Relaxed structures: F-43m BAs(110) on Pna21 BeSiN2(010)

3 cells of BAs(110) on 2 of BeSiN2(010), with [001] along [001]; the film is strained by −2.0% and −2.3% in the plane and +0.8% along its normal. The learned potential PET-MAD placed the film on the substrate, for up to three pairs of terminations. DFT then relaxed up to 6 Å on each side of the interface, with the rest of the substrate held and the rest of the film rigid, and the same atoms of each slab alone.

The interface (42 As, 42 B, 24 Be, 48 N and 24 Si atoms), relaxed in r2SCAN+rVV10:
180
Lattice="4.6722 0 0 0 9.9389 0 0 0 53.76" pbc="T T F"
N 0.585 2.895 6.973
N 2.971 4.52 7.039
N 0.585 7.865 6.973
N 2.971 9.489 7.039
Si 2.186 3.055 7.201
Be 4.576 4.339 7.194
Si 2.186 8.024 7.201
Be 4.576 9.309 7.194
Be 0.004 2.042 8.312
Be 0.004 7.011 8.312
N 0.595 0.374 8.413
Si 2.341 0.423 8.384
N 2.92 2.042 8.361
N 0.595 5.344 8.413
Si 2.341 5.393 8.384
N 2.92 7.012 8.361
N 2.925 4.585 9.83
N 2.925 9.555 9.83
N 0.569 2.905 9.865
Be 2.33 2.905 9.886
Si 0.003 4.543 9.855
N 0.569 7.874 9.865
Be 2.33 7.875 9.886
Si 0.003 9.512 9.855
N 0.564 0.425 11.258
Be 2.338 0.41 11.27
Si 0.003 2.063 11.272
N 2.926 2.091 11.289
N 0.564 5.394 11.258
Be 2.338 5.38 11.27
Si 0.003 7.032 11.272
N 2.926 7.06 11.289
N 0.59 2.878 12.69
Si 2.339 2.907 12.707
N 2.9 4.547 12.725
Be 0.002 4.559 12.708
N 0.59 7.848 12.69
Si 2.339 7.876 12.707
Be 0.002 9.529 12.708
N 2.9 9.517 12.725
Si 2.339 0.422 14.141
Be 0.002 2.075 14.14
N 2.9 2.062 14.123
Si 2.339 5.391 14.141
Be 0.002 7.044 14.14
N 2.9 7.032 14.123
N 0.59 0.394 14.158
N 0.59 5.363 14.158
N 0.564 2.907 15.594
Be 2.338 2.895 15.577
Si 0.003 4.548 15.576
N 2.926 4.576 15.559
N 0.564 7.876 15.594
Be 2.338 7.864 15.577
Si 0.003 9.517 15.576
N 2.926 9.545 15.559
N 0.564 0.422 16.992
Be 2.338 0.41 17.009
Si 0.003 2.063 17.01
N 2.926 2.091 17.027
N 0.564 5.392 16.992
Be 2.338 5.38 17.009
Si 0.003 7.032 17.01
N 2.926 7.06 17.027
N 0.588 2.862 18.434
Si 2.336 2.911 18.445
N 2.9 4.547 18.428
Be 4.666 4.556 18.397
N 0.589 7.857 18.439
Si 2.34 7.877 18.456
Be 0.008 9.521 18.462
N 2.907 9.521 18.462
N 0.573 5.355 19.765
Si 2.314 5.401 19.83
N 0.603 0.384 19.948
Si 2.349 0.435 19.86
Be 0.001 2.052 19.904
N 2.898 2.075 19.879
Be 0.003 7.043 19.915
N 2.895 7.045 19.886
Si 4.656 4.532 21.184
N 2.915 4.57 21.23
N 0.549 2.885 21.332
N 2.957 9.583 21.297
Be 2.307 2.956 21.357
Be 2.334 7.908 21.388
Si 0.028 9.517 21.392
N 0.592 7.915 21.459
Be 2.333 0.6 22.445
N 0.614 5.412 22.402
Be 2.275 5.51 22.54
N 0.655 0.49 22.82
N 2.959 7.213 22.821
N 2.994 2.02 22.875
Si 0.045 2.269 22.895
Si 0.012 6.899 22.861
B 1.19 0.007 24.205
As 2.231 8.084 24.443
B 0.886 3.174 24.543
As 2.075 4.876 24.575
As 2.248 1.723 24.673
B 0.901 6.646 24.659
As 4.624 9.857 26.104
B 3.284 4.893 26.242
B 3.384 8.245 26.163
B 3.45 1.581 26.264
As 4.519 3.271 26.27
As 4.473 6.561 26.282
As 2.208 1.577 27.92
B 1.034 3.251 27.93
As 2.191 4.91 27.946
B 1.011 6.57 27.931
As 2.203 8.235 27.888
B 1.028 9.872 27.888
B 3.36 1.595 29.617
As 4.541 3.252 29.617
B 3.36 4.907 29.617
As 4.541 6.564 29.617
B 3.36 8.22 29.617
As 4.541 9.877 29.617
As 2.205 1.595 31.321
B 1.023 3.251 31.321
As 2.205 4.908 31.321
B 1.023 6.564 31.321
As 2.205 8.221 31.321
B 1.023 9.877 31.321
B 3.36 1.595 33.025
As 4.541 3.252 33.024
B 3.36 4.907 33.025
As 4.541 6.564 33.024
B 3.36 8.22 33.025
As 4.541 9.877 33.024
As 2.205 1.595 34.728
B 1.023 3.251 34.729
As 2.205 4.908 34.728
B 1.023 6.564 34.729
As 2.205 8.221 34.728
B 1.023 9.877 34.729
B 3.36 1.595 36.433
As 4.541 3.252 36.432
B 3.36 4.907 36.433
As 4.541 6.564 36.432
B 3.36 8.22 36.433
As 4.541 9.877 36.432
As 2.205 1.595 38.136
B 1.023 3.251 38.137
As 2.205 4.908 38.136
B 1.023 6.564 38.137
As 2.205 8.221 38.136
B 1.023 9.877 38.137
B 3.36 1.595 39.841
As 4.541 3.252 39.84
B 3.36 4.907 39.841
As 4.541 6.564 39.84
B 3.36 8.22 39.841
As 4.541 9.877 39.84
As 2.205 1.595 41.544
B 1.023 3.251 41.545
As 2.205 4.908 41.544
B 1.023 6.564 41.545
As 2.205 8.221 41.544
B 1.023 9.877 41.545
B 3.363 1.595 43.227
B 3.363 4.908 43.227
B 3.363 8.221 43.227
As 4.546 3.253 43.25
As 4.546 6.566 43.25
As 4.546 9.879 43.25
As 2.199 1.594 44.944
As 2.199 4.907 44.944
As 2.199 8.22 44.944
B 1.029 3.25 44.971
B 1.029 6.563 44.971
B 1.029 9.876 44.971
B 3.652 1.593 46.296
B 3.652 4.906 46.296
B 3.652 8.219 46.296
As 4.652 3.249 46.848
As 4.652 6.562 46.848
As 4.652 9.875 46.848

The strained slab of F-43m BAs(110) alone (42 As and 42 B atoms), relaxed in r2SCAN+rVV10:
84
Lattice="4.6722 0 0 0 9.9389 0 0 0 35.84" pbc="T T F"
As 2.32 1.578 6.634
As 2.321 4.891 6.634
As 2.32 8.203 6.634
B 1.319 3.235 7.195
B 1.319 6.547 7.195
B 1.319 9.86 7.195
B 3.353 1.579 8.53
As 4.526 3.235 8.549
B 3.353 4.892 8.53
As 4.526 6.548 8.549
B 3.353 8.205 8.53
As 4.526 9.861 8.549
As 2.199 1.579 10.239
As 2.2 4.892 10.239
As 2.2 8.205 10.239
B 1.019 3.236 10.268
B 1.019 6.549 10.268
B 1.019 9.862 10.268
B 3.348 1.58 11.955
As 4.53 3.237 11.954
B 3.348 4.893 11.955
As 4.53 6.55 11.954
B 3.348 8.206 11.955
As 4.53 9.863 11.954
As 2.193 1.58 13.658
B 1.012 3.236 13.659
As 2.193 4.893 13.658
B 1.012 6.549 13.659
As 2.193 8.206 13.658
B 1.012 9.862 13.659
B 3.348 1.58 15.363
As 4.53 3.237 15.362
B 3.348 4.893 15.363
As 4.53 6.55 15.362
B 3.348 8.206 15.363
As 4.53 9.863 15.362
As 2.193 1.58 17.066
B 1.012 3.236 17.067
As 2.193 4.893 17.066
B 1.012 6.549 17.067
As 2.193 8.206 17.066
B 1.012 9.862 17.067
B 3.348 1.58 18.77
As 4.53 3.237 18.77
B 3.348 4.893 18.77
As 4.53 6.55 18.77
B 3.348 8.206 18.77
As 4.53 9.863 18.77
As 2.193 1.58 20.474
B 1.012 3.236 20.474
As 2.193 4.893 20.474
B 1.012 6.549 20.474
As 2.193 8.206 20.474
B 1.012 9.862 20.474
B 3.348 1.58 22.178
As 4.53 3.237 22.178
B 3.348 4.893 22.178
As 4.53 6.55 22.178
B 3.348 8.206 22.178
As 4.53 9.863 22.178
As 2.193 1.58 23.881
B 1.012 3.236 23.882
As 2.193 4.893 23.881
B 1.012 6.549 23.882
As 2.193 8.206 23.881
B 1.012 9.862 23.882
B 3.352 1.58 25.565
As 4.534 3.238 25.588
B 3.352 4.893 25.565
As 4.534 6.551 25.588
B 3.352 8.206 25.565
As 4.534 9.864 25.588
As 2.187 1.579 27.282
B 1.017 3.235 27.308
As 2.187 4.892 27.282
B 1.017 6.548 27.308
As 2.187 8.205 27.282
B 1.017 9.861 27.308
B 3.64 1.578 28.633
B 3.64 4.891 28.633
B 3.64 8.204 28.633
As 4.641 3.234 29.185
As 4.641 6.547 29.185
As 4.641 9.86 29.185

The interface (42 As, 42 B, 24 Be, 48 N and 24 Si atoms), relaxed in r2SCAN+rVV10:
180
Lattice="4.6722 0 0 0 9.9389 0 0 0 53.76" pbc="T T F"
N 2.988 2.101 7.032
N 2.988 7.07 7.032
N 0.619 0.455 7.096
N 0.619 5.425 7.096
Be 4.55 1.942 7.24
Be 4.55 6.911 7.24
Si 2.255 0.672 7.285
Si 2.255 5.641 7.285
Be 2.351 2.931 8.385
Si 0.01 4.538 8.438
N 2.936 4.565 8.427
Be 2.351 7.9 8.385
Si 0.01 9.508 8.438
N 2.936 9.535 8.427
N 0.571 2.904 8.476
N 0.571 7.874 8.476
N 0.56 0.411 9.886
Be 2.334 0.413 9.944
Si 0.004 2.058 9.911
N 2.931 2.089 9.924
N 0.56 5.381 9.886
Be 2.334 5.383 9.944
Si 0.004 7.027 9.911
N 2.931 7.059 9.924
N 0.593 2.878 11.317
Si 2.339 2.907 11.332
N 2.9 4.547 11.35
Be 0.002 4.559 11.333
N 0.593 7.847 11.317
Si 2.339 7.876 11.332
Be 0.002 9.529 11.333
N 2.9 9.517 11.35
N 2.9 2.062 12.748
N 2.9 7.032 12.748
N 0.59 0.394 12.783
Si 2.339 0.422 12.766
Be 0.002 2.075 12.765
N 0.59 5.363 12.783
Si 2.339 5.391 12.766
Be 0.002 7.044 12.765
N 0.564 2.907 14.219
Be 2.338 2.895 14.202
Si 0.003 4.548 14.201
N 2.926 4.576 14.184
N 0.564 7.876 14.219
Be 2.338 7.864 14.202
Si 0.003 9.517 14.201
N 2.926 9.545 14.184
N 0.564 0.422 15.617
Be 2.338 0.41 15.634
Si 0.003 2.063 15.635
N 0.564 5.392 15.617
Be 2.338 5.38 15.634
Si 0.003 7.032 15.635
N 2.926 2.091 15.652
N 2.926 7.06 15.652
N 0.59 2.878 17.053
Si 2.339 2.907 17.071
N 2.9 4.547 17.088
Be 0.002 4.559 17.072
N 0.59 7.848 17.053
Si 2.339 7.876 17.071
Be 0.002 9.529 17.072
N 2.9 9.517 17.088
N 0.588 0.39 18.51
Si 2.338 0.416 18.499
N 2.899 2.059 18.474
Be 4.667 2.078 18.484
N 0.592 5.371 18.514
Si 2.344 5.396 18.52
Be 0.005 7.038 18.512
N 2.905 7.034 18.497
N 0.555 2.931 19.927
Be 2.323 2.917 19.906
Si 0 4.573 19.933
Si 0.002 9.488 19.911
N 2.927 9.514 19.904
N 2.925 4.597 19.959
Be 2.352 7.845 19.983
N 0.575 7.854 19.978
Be 2.326 0.416 21.311
N 0.564 0.454 21.296
N 2.882 2.054 21.255
Si 4.606 2.055 21.279
N 0.579 5.384 21.368
Si 0.04 7.04 21.447
Be 2.342 5.346 21.548
N 2.969 7.077 21.505
Be 4.64 9.557 22.611
N 0.533 2.868 22.719
Be 4.621 4.491 22.669
N 0.712 8.025 22.723
Si 2.259 2.644 22.775
N 2.932 9.724 22.803
Si 2.436 7.99 22.935
N 2.898 4.249 22.953
B 2.826 0.936 23.806
B 3.334 4.12 24.447
As 4.422 2.293 24.49
As 4.621 5.682 24.577
B 3.335 7.301 24.607
As 4.661 8.819 24.703
As 2.279 0.617 26.037
B 1.049 2.256 26.137
As 2.186 3.949 26.156
B 1.04 5.607 26.267
As 2.281 7.2 26.306
B 1.168 8.857 26.283
B 3.413 0.622 27.836
As 4.585 2.266 27.867
B 3.386 3.915 27.862
As 4.578 5.566 27.931
B 3.445 7.231 27.943
As 4.594 8.906 27.911
As 2.258 0.608 29.59
B 1.076 2.264 29.59
As 2.258 3.921 29.59
B 1.076 5.576 29.59
As 2.258 7.234 29.59
B 1.076 8.889 29.59
B 3.412 0.607 31.294
As 4.594 2.264 31.294
B 3.412 3.92 31.294
As 4.594 5.577 31.294
B 3.412 7.233 31.294
As 4.594 8.89 31.294
As 2.258 0.608 32.998
B 1.076 2.264 32.998
As 2.258 3.921 32.998
B 1.076 5.576 32.998
As 2.258 7.234 32.998
B 1.076 8.889 32.998
B 3.412 0.607 34.702
As 4.594 2.264 34.702
B 3.412 3.92 34.702
As 4.594 5.577 34.702
B 3.412 7.233 34.702
As 4.594 8.89 34.702
As 2.258 0.608 36.405
B 1.076 2.264 36.406
As 2.258 3.921 36.405
B 1.076 5.576 36.406
As 2.258 7.234 36.405
B 1.076 8.889 36.406
B 3.412 0.607 38.11
As 4.594 2.264 38.109
B 3.412 3.92 38.11
As 4.594 5.577 38.109
B 3.412 7.233 38.11
As 4.594 8.89 38.109
As 2.258 0.608 39.813
B 1.076 2.264 39.814
As 2.258 3.921 39.813
B 1.076 5.576 39.814
As 2.258 7.234 39.813
B 1.076 8.889 39.814
B 3.412 0.607 41.518
As 4.594 2.264 41.517
B 3.412 3.92 41.518
As 4.594 5.577 41.517
B 3.412 7.233 41.518
As 4.594 8.89 41.517
As 2.262 0.609 43.223
B 1.08 2.264 43.201
As 2.262 3.922 43.223
B 1.08 5.577 43.201
As 2.262 7.235 43.223
B 1.08 8.89 43.201
B 3.417 0.606 44.944
As 4.587 2.263 44.917
B 3.417 3.919 44.944
As 4.587 5.576 44.917
B 3.417 7.232 44.944
As 4.587 8.889 44.917
B 1.368 2.262 46.269
B 1.368 5.575 46.269
B 1.368 8.888 46.269
As 2.369 0.605 46.821
As 2.369 3.918 46.821
As 2.369 7.231 46.821
